Relaxed structures from a DFT study of Nb on Si's site at the Frank partial of vacancy type in Si (Fd-3m)

They can include metastable forms and reference structures, such as a clean host or a free molecule. Learned potentials proposed many of the starting structures, and made any amorphous part.

The defect in the perfect supercell (NbSi575, charge +1), relaxed in r2SCAN:
576
Lattice="20.0042 -18.8602 0 20.0042 18.8602 0 0 0 15.3993" pbc="T T T"
Si 20.005 -16.5 0.001
Si 22.228 -15.717 0.001
Si 15.559 -13.356 0.001
Si 22.225 -13.359 0.001
Si 17.782 -12.572 0
Si 24.448 -12.575 0.001
Si 11.114 -10.214 0
Si 17.78 -10.215 0
Si 24.444 -10.218 0
Si 13.336 -9.429 0
Si 20.003 -9.43 0
Si 26.667 -9.434 0.003
Si 13.336 -7.072 0
Si 20 -7.073 0
Si 26.645 -7.076 0.009
Si 8.892 -6.286 0
Si 15.558 -6.287 0
Si 22.222 -6.286 0
Si 28.861 -6.274 0.036
Si 8.892 -3.929 0
Si 15.558 -3.93 0
Si 22.223 -3.929 0
Si 28.881 -3.918 0.001
Si 35.573 -3.92 0.011
Si 4.448 -3.143 0
Si 11.114 -3.144 0
Si 17.781 -3.145 0
Si 24.445 -3.141 0.001
Si 31.096 -3.115 0.038
Si 4.446 -0.786 0
Si 11.114 -0.787 0
Si 17.782 -0.788 0
Si 24.447 -0.784 0
Si 31.112 -0.758 0.009
Si 37.791 -0.78 0.002
Si 0.005 0.003 0.001
Si 6.669 -0.002 0
Si 13.336 -0.003 0
Si 20.004 -0.001 0
Si 26.669 0.004 0.001
Si 33.343 0.007 0.004
Si 6.667 2.355 0
Si 13.337 2.354 0
Si 20.005 2.356 0
Si 26.671 2.361 0
Si 33.341 2.365 0.001
Si 8.89 3.138 0.001
Si 15.56 3.137 0
Si 22.227 3.143 0
Si 28.893 3.148 0.001
Si 35.565 3.147 0.001
Si 8.888 5.495 0.002
Si 15.564 5.493 0.001
Si 22.229 5.501 0
Si 28.895 5.505 0
Si 11.113 6.275 0.002
Si 17.785 6.282 0
Si 24.45 6.288 0
Si 31.117 6.289 0
Si 11.108 8.632 0.01
Si 17.789 8.639 0.002
Si 24.452 8.645 0
Si 13.342 9.382 0.007
Si 20.01 9.429 0
Si 26.674 9.432 0
Si 20.013 11.786 0.001
Si 26.674 11.789 0
Si 15.606 12.585 0.008
Si 22.233 12.574 0
Si 22.23 14.931 0.001
Si 17.792 15.722 0.002
Si 13.413 11.735 0.125
Si 18.894 -15.716 1.926
Si 18.892 -13.359 1.925
Si 25.559 -13.361 1.926
Si 14.448 -12.572 1.926
Si 21.114 -12.574 1.926
Si 14.447 -10.215 1.925
Si 21.112 -10.217 1.925
Si 27.778 -10.22 1.927
Si 10.003 -9.429 1.925
Si 16.669 -9.43 1.925
Si 23.334 -9.431 1.926
Si 10.003 -7.072 1.925
Si 16.668 -7.073 1.925
Si 23.326 -7.074 1.927
Si 29.999 -7.081 1.935
Si 12.225 -6.287 1.925
Si 18.89 -6.287 1.925
Si 25.545 -6.283 1.935
Si 5.559 -3.929 1.925
Si 12.225 -3.93 1.925
Si 18.891 -3.93 1.924
Si 25.553 -3.927 1.927
Si 32.235 -3.919 1.936
Si 7.781 -3.143 1.925
Si 14.447 -3.145 1.925
Si 21.113 -3.143 1.925
Si 27.775 -3.137 1.931
Si 34.457 -3.136 1.931
Si 1.114 -0.784 1.926
Si 7.78 -0.786 1.925
Si 14.448 -0.788 1.925
Si 21.115 -0.786 1.925
Si 27.779 -0.779 1.927
Si 34.454 -0.779 1.928
Si 3.337 0.001 1.925
Si 10.003 -0.002 1.925
Si 16.67 -0.003 1.925
Si 23.336 0.001 1.925
Si 29.998 0.014 1.935
Si 36.678 0.004 1.927
Si 3.334 2.358 1.925
Si 10.002 2.354 1.926
Si 16.672 2.354 1.925
Si 23.338 2.358 1.925
Si 30.004 2.369 1.928
Si 36.675 2.361 1.926
Si 5.557 3.142 1.925
Si 12.225 3.137 1.926
Si 18.894 3.141 1.925
Si 25.56 3.146 1.925
Si 32.229 3.148 1.927
Si 12.226 5.494 1.928
Si 18.896 5.498 1.925
Si 25.562 5.503 1.925
Si 32.229 5.505 1.925
Si 7.778 6.283 1.926
Si 14.451 6.269 1.928
Si 21.117 6.286 1.925
Si 27.783 6.29 1.925
Si 14.46 8.624 1.94
Si 21.12 8.643 1.925
Si 27.784 8.646 1.925
Si 9.997 9.424 1.93
Si 16.677 9.426 1.925
Si 23.341 9.431 1.925
Si 16.694 11.783 1.94
Si 23.343 11.788 1.926
Si 18.912 12.576 1.929
Si 25.564 12.575 1.925
Si 18.9 14.933 1.928
Si 21.122 15.719 1.926
Si 32.212 -6.274 1.962
Si 22.226 -13.36 3.85
Si 11.114 -10.214 3.85
Si 17.78 -10.216 3.85
Si 13.336 -9.429 3.85
Si 13.335 -7.072 3.85
Si 8.893 -6.286 3.85
Si 15.558 -6.287 3.85
Si 8.892 -3.929 3.85
Si 15.558 -3.93 3.849
Si 11.114 -3.144 3.85
Si 17.78 -3.145 3.849
Si 11.114 -0.787 3.85
Si 17.782 -0.788 3.849
Si 6.669 0 3.85
Si 13.337 -0.003 3.85
Si 20.003 -0.001 3.849
Si 20.005 2.356 3.849
Si 8.891 3.141 3.85
Si 22.227 3.143 3.849
Si 22.229 5.5 3.849
Si 24.45 6.288 3.85
Si 24.452 8.645 3.85
Si 26.674 9.432 3.85
Si 26.675 11.789 3.85
Si 20.005 -16.502 3.85
Si 22.227 -15.717 3.85
Si 15.558 -13.358 3.85
Si 17.781 -12.573 3.85
Si 24.448 -12.575 3.85
Si 24.446 -10.217 3.85
Si 20.002 -9.431 3.85
Si 26.668 -9.431 3.851
Si 19.999 -7.074 3.85
Si 26.665 -7.074 3.852
Si 22.22 -6.286 3.852
Si 28.887 -6.285 3.855
Si 22.223 -3.929 3.85
Si 28.892 -3.927 3.85
Si 35.568 -3.927 3.853
Si 4.449 -3.142 3.85
Si 24.444 -3.141 3.852
Si 31.113 -3.135 3.855
Si 4.447 -0.785 3.85
Si 24.447 -0.784 3.85
Si 31.117 -0.778 3.852
Si 37.788 -0.784 3.851
Si 0.003 0.002 3.85
Si 26.668 0.004 3.852
Si 33.34 0.005 3.852
Si 6.668 2.357 3.85
Si 13.337 2.353 3.85
Si 26.671 2.362 3.851
Si 33.341 2.362 3.851
Si 15.561 3.136 3.851
Si 35.564 3.146 3.851
Si 28.892 3.15 3.852
Si 8.89 5.498 3.85
Si 15.564 5.492 3.854
Si 28.894 5.507 3.851
Si 11.113 6.282 3.85
Si 17.785 6.283 3.85
Si 31.117 6.289 3.85
Si 11.113 8.639 3.853
Si 17.787 8.64 3.852
Si 13.335 9.425 3.851
Si 20.009 9.429 3.85
Si 13.343 11.783 3.865
Si 20.015 11.786 3.854
Si 15.564 12.576 3.851
Si 22.235 12.575 3.852
Si 22.231 14.932 3.851
Si 17.786 15.72 3.851
Si 18.894 -15.716 5.775
Si 18.892 -13.359 5.775
Si 25.559 -13.361 5.775
Si 14.447 -12.572 5.775
Si 21.115 -12.574 5.775
Si 14.447 -10.215 5.775
Si 21.113 -10.217 5.775
Si 27.781 -10.219 5.774
Si 10.003 -9.428 5.775
Si 16.669 -9.43 5.775
Si 23.335 -9.431 5.774
Si 10.003 -7.071 5.775
Si 16.667 -7.073 5.775
Si 23.332 -7.073 5.775
Si 30.003 -7.075 5.774
Si 12.225 -6.287 5.775
Si 18.889 -6.287 5.775
Si 25.554 -6.285 5.774
Si 32.222 -6.281 5.773
Si 5.56 -3.928 5.775
Si 12.225 -3.93 5.775
Si 18.89 -3.93 5.774
Si 25.557 -3.928 5.774
Si 32.23 -3.925 5.775
Si 7.782 -3.143 5.775
Si 14.447 -3.145 5.775
Si 21.112 -3.143 5.774
Si 27.779 -3.14 5.774
Si 34.453 -3.139 5.775
Si 1.113 -0.785 5.775
Si 7.781 -0.786 5.775
Si 14.448 -0.789 5.774
Si 21.114 -0.786 5.774
Si 27.782 -0.782 5.775
Si 34.454 -0.782 5.775
Si 3.336 0.001 5.775
Si 10.003 -0.002 5.775
Si 16.671 -0.005 5.774
Si 23.335 0.002 5.774
Si 30.003 0.007 5.775
Si 36.676 0.003 5.775
Si 3.334 2.358 5.775
Si 10.002 2.356 5.774
Si 16.673 2.351 5.774
Si 23.338 2.359 5.775
Si 30.005 2.364 5.775
Si 36.675 2.36 5.775
Si 5.557 3.142 5.775
Si 12.225 3.139 5.774
Si 18.894 3.141 5.774
Si 25.559 3.147 5.775
Si 32.228 3.147 5.775
Si 12.226 5.497 5.774
Si 18.897 5.498 5.774
Si 25.561 5.503 5.775
Si 32.229 5.504 5.775
Si 7.778 6.284 5.774
Si 14.448 6.281 5.774
Si 21.118 6.285 5.774
Si 27.782 6.291 5.775
Si 14.452 8.639 5.774
Si 21.12 8.642 5.774
Si 27.784 8.648 5.775
Si 9.999 9.428 5.774
Si 16.673 9.428 5.774
Si 23.342 9.43 5.775
Si 16.676 11.785 5.774
Si 23.346 11.787 5.775
Si 18.898 12.575 5.774
Si 25.566 12.575 5.775
Si 18.897 14.932 5.775
Si 21.119 15.718 5.775
Si 20.005 -16.502 7.7
Si 22.227 -15.717 7.7
Si 15.558 -13.358 7.7
Si 22.225 -13.36 7.699
Si 17.781 -12.573 7.699
Si 24.448 -12.575 7.699
Si 11.113 -10.214 7.7
Si 17.78 -10.216 7.7
Si 24.446 -10.218 7.699
Si 13.336 -9.429 7.7
Si 20.002 -9.431 7.699
Si 26.668 -9.431 7.698
Si 13.335 -7.072 7.7
Si 19.999 -7.074 7.699
Si 26.665 -7.074 7.697
Si 8.893 -6.286 7.7
Si 15.558 -6.287 7.7
Si 22.22 -6.286 7.697
Si 28.887 -6.285 7.694
Si 8.892 -3.929 7.7
Si 15.558 -3.93 7.7
Si 22.223 -3.929 7.699
Si 28.892 -3.927 7.699
Si 35.568 -3.927 7.697
Si 4.449 -3.142 7.7
Si 11.114 -3.144 7.7
Si 17.78 -3.145 7.7
Si 24.444 -3.141 7.697
Si 31.113 -3.136 7.694
Si 4.447 -0.785 7.699
Si 11.114 -0.787 7.699
Si 17.782 -0.789 7.7
Si 24.447 -0.784 7.699
Si 31.117 -0.778 7.697
Si 37.788 -0.784 7.699
Si 0.003 0.001 7.699
Si 6.669 0 7.699
Si 13.337 -0.003 7.699
Si 20.003 -0.001 7.7
Si 26.668 0.004 7.697
Si 33.34 0.005 7.698
Si 6.668 2.357 7.699
Si 13.337 2.353 7.699
Si 20.005 2.356 7.7
Si 26.671 2.362 7.699
Si 33.341 2.362 7.699
Si 8.891 3.141 7.699
Si 15.561 3.135 7.698
Si 22.227 3.143 7.7
Si 35.564 3.146 7.7
Si 28.892 3.15 7.697
Si 8.89 5.498 7.699
Si 15.564 5.492 7.694
Si 22.229 5.5 7.7
Si 28.894 5.506 7.699
Si 11.113 6.282 7.698
Si 17.785 6.283 7.699
Si 24.45 6.288 7.7
Si 31.117 6.289 7.7
Si 11.113 8.639 7.696
Si 17.787 8.64 7.697
Si 24.452 8.645 7.7
Si 13.335 9.425 7.696
Si 20.009 9.429 7.699
Si 26.674 9.432 7.7
Si 13.343 11.783 7.681
Si 20.015 11.786 7.694
Si 26.675 11.789 7.7
Si 15.563 12.576 7.697
Si 22.235 12.575 7.698
Si 22.231 14.932 7.699
Si 17.786 15.72 7.699
Si 18.894 -15.716 9.624
Si 18.892 -13.359 9.624
Si 25.559 -13.361 9.624
Si 14.447 -12.572 9.624
Si 21.114 -12.574 9.624
Si 14.447 -10.215 9.625
Si 21.112 -10.217 9.624
Si 27.779 -10.22 9.622
Si 10.003 -9.429 9.625
Si 16.669 -9.43 9.624
Si 23.335 -9.431 9.623
Si 10.003 -7.072 9.625
Si 16.668 -7.073 9.625
Si 23.327 -7.074 9.622
Si 29.999 -7.081 9.614
Si 12.225 -6.287 9.625
Si 18.89 -6.287 9.624
Si 25.545 -6.283 9.614
Si 32.212 -6.275 9.585
Si 5.558 -3.929 9.625
Si 12.225 -3.93 9.625
Si 18.891 -3.93 9.624
Si 25.553 -3.927 9.622
Si 32.234 -3.919 9.614
Si 7.781 -3.143 9.625
Si 14.447 -3.145 9.625
Si 21.113 -3.143 9.624
Si 27.775 -3.137 9.618
Si 34.456 -3.137 9.619
Si 1.114 -0.784 9.624
Si 7.78 -0.787 9.624
Si 14.448 -0.788 9.624
Si 21.115 -0.786 9.624
Si 27.779 -0.779 9.622
Si 34.454 -0.78 9.622
Si 3.337 0.001 9.624
Si 10.003 -0.003 9.624
Si 16.67 -0.003 9.624
Si 23.336 0.001 9.624
Si 29.998 0.013 9.614
Si 36.678 0.004 9.623
Si 3.334 2.358 9.624
Si 10.002 2.354 9.623
Si 16.672 2.353 9.624
Si 23.338 2.358 9.624
Si 30.004 2.369 9.622
Si 36.675 2.361 9.624
Si 5.557 3.142 9.624
Si 12.225 3.137 9.623
Si 18.894 3.141 9.624
Si 25.56 3.146 9.624
Si 32.229 3.148 9.623
Si 12.226 5.494 9.621
Si 18.896 5.498 9.624
Si 25.561 5.503 9.625
Si 32.229 5.505 9.624
Si 7.778 6.283 9.623
Si 14.452 6.268 9.62
Si 21.117 6.286 9.624
Si 27.783 6.289 9.625
Si 14.46 8.623 9.607
Si 21.119 8.643 9.624
Si 27.785 8.646 9.625
Si 9.997 9.424 9.618
Si 16.677 9.425 9.623
Si 23.341 9.431 9.625
Si 16.696 11.783 9.608
Si 23.343 11.788 9.624
Si 18.913 12.576 9.62
Si 25.564 12.575 9.625
Si 18.9 14.933 9.622
Si 21.122 15.719 9.624
Si 13.418 11.729 11.415
Si 20.005 -16.5 11.549
Si 22.228 -15.717 11.549
Si 15.559 -13.356 11.549
Si 22.225 -13.359 11.549
Si 17.782 -12.572 11.549
Si 24.448 -12.575 11.548
Si 11.113 -10.214 11.55
Si 17.78 -10.215 11.549
Si 24.444 -10.218 11.549
Si 13.336 -9.429 11.55
Si 20.003 -9.43 11.549
Si 26.667 -9.434 11.546
Si 13.336 -7.072 11.55
Si 20 -7.073 11.55
Si 26.645 -7.076 11.54
Si 8.892 -6.286 11.55
Si 15.558 -6.287 11.55
Si 22.222 -6.286 11.549
Si 28.862 -6.274 11.513
Si 8.892 -3.929 11.549
Si 15.558 -3.93 11.549
Si 22.223 -3.929 11.549
Si 28.881 -3.918 11.547
Si 35.573 -3.92 11.539
Si 4.448 -3.143 11.55
Si 11.114 -3.144 11.549
Si 17.78 -3.145 11.549
Si 24.445 -3.141 11.548
Si 31.096 -3.116 11.514
Si 4.446 -0.786 11.549
Si 11.114 -0.787 11.549
Si 17.782 -0.788 11.549
Si 24.447 -0.784 11.549
Si 31.112 -0.759 11.54
Si 37.791 -0.781 11.548
Si 0.005 0.003 11.549
Si 6.669 -0.002 11.549
Si 13.336 -0.003 11.549
Si 20.004 -0.001 11.549
Si 26.669 0.004 11.548
Si 33.342 0.007 11.546
Si 6.667 2.355 11.549
Si 13.337 2.354 11.549
Si 20.005 2.356 11.549
Si 26.671 2.361 11.549
Si 33.341 2.364 11.549
Si 8.89 3.138 11.549
Si 15.56 3.137 11.549
Si 22.227 3.143 11.549
Si 28.893 3.148 11.549
Si 35.565 3.147 11.549
Si 8.888 5.494 11.547
Si 15.564 5.493 11.548
Si 22.228 5.501 11.549
Si 28.895 5.505 11.55
Si 11.113 6.275 11.547
Si 17.785 6.282 11.549
Si 24.45 6.288 11.549
Si 31.117 6.289 11.549
Si 11.108 8.632 11.539
Si 17.789 8.64 11.547
Si 24.452 8.645 11.549
Si 13.342 9.379 11.54
Si 20.01 9.429 11.549
Si 26.674 9.432 11.55
Si 20.013 11.786 11.548
Si 26.674 11.789 11.549
Si 15.609 12.584 11.54
Si 22.234 12.574 11.549
Si 22.23 14.931 11.549
Si 17.792 15.722 11.548
Si 18.897 -15.713 13.475
Si 18.893 -13.356 13.474
Si 25.553 -13.366 13.474
Si 14.448 -12.572 13.475
Si 21.116 -12.573 13.474
Si 14.447 -10.215 13.475
Si 21.113 -10.216 13.474
Si 27.763 -10.235 13.474
Si 10.003 -9.429 13.475
Si 16.669 -9.43 13.474
Si 23.335 -9.431 13.474
Si 10.003 -7.072 13.475
Si 16.668 -7.073 13.474
Si 23.331 -7.074 13.474
Si 29.849 -7.127 13.475
Si 12.225 -6.287 13.475
Si 18.89 -6.287 13.474
Si 25.553 -6.284 13.474
Nb 32.225 -6.286 13.466
Si 5.559 -3.929 13.475
Si 12.225 -3.93 13.474
Si 18.891 -3.93 13.474
Si 25.554 -3.927 13.474
Si 32.229 -3.764 13.477
Si 7.781 -3.143 13.475
Si 14.447 -3.145 13.474
Si 21.113 -3.143 13.474
Si 27.774 -3.136 13.474
Si 34.495 -3.118 13.475
Si 1.113 -0.785 13.475
Si 7.78 -0.786 13.474
Si 14.448 -0.788 13.474
Si 21.115 -0.786 13.474
Si 27.779 -0.779 13.474
Si 34.462 -0.76 13.475
Si 3.336 -0.001 13.475
Si 10.003 -0.002 13.474
Si 16.671 -0.003 13.474
Si 23.336 0.001 13.474
Si 30.001 0.007 13.474
Si 36.688 0.011 13.475
Si 3.332 2.356 13.474
Si 10.002 2.355 13.474
Si 16.672 2.354 13.474
Si 23.338 2.359 13.474
Si 30.006 2.365 13.475
Si 36.678 2.367 13.475
Si 5.555 3.138 13.474
Si 12.225 3.139 13.474
Si 18.894 3.141 13.474
Si 25.56 3.146 13.474
Si 32.229 3.147 13.475
Si 12.226 5.496 13.474
Si 18.896 5.498 13.474
Si 25.561 5.503 13.474
Si 32.229 5.505 13.475
Si 7.774 6.27 13.474
Si 14.451 6.274 13.474
Si 21.118 6.286 13.474
Si 27.783 6.289 13.475
Si 14.462 8.631 13.474
Si 21.12 8.643 13.474
Si 27.784 8.646 13.475
Si 9.992 9.382 13.474
Si 16.68 9.423 13.474
Si 23.341 9.43 13.474
Si 16.687 11.779 13.474
Si 23.343 11.788 13.475
Si 18.905 12.574 13.474
Si 25.564 12.574 13.475
Si 18.897 14.932 13.475
Si 21.12 15.718 13.475
